Relaxed crystal structures

Fe13O15 (P-1), relaxed in r2SCAN+U:
{"group": "P-1", "cell": {"a": 5.225, "b": 6.834, "c": 9.097, "alpha": 72.24, "beta": 72.92, "gamma": 82.66}, "sites": [["Fe", "1a", 0, 0, 0], ["Fe", "2i", 0.1073, 0.771, 0.4734], ["Fe", "2i", 0.2107, 0.2015, 0.2039], ["Fe", "2i", 0.2467, 0.6042, 0.9423], ["Fe", "2i", 0.3257, 0.012, 0.6663], ["Fe", "2i", 0.4085, 0.4069, 0.3966], ["Fe", "2i", 0.4651, 0.7867, 0.1414], ["O", "1g", 0, 0.5, 0.5], ["O", "2i", 0.0979, 0.909, 0.2399], ["O", "2i", 0.1361, 0.2811, 0.9864], ["O", "2i", 0.1789, 0.7352, 0.691], ["O", "2i", 0.252, 0.103, 0.4307], ["O", "2i", 0.3739, 0.4729, 0.1688], ["O", "2i", 0.4066, 0.9023, 0.8983], ["O", "2i", 0.4983, 0.2875, 0.6132]]}
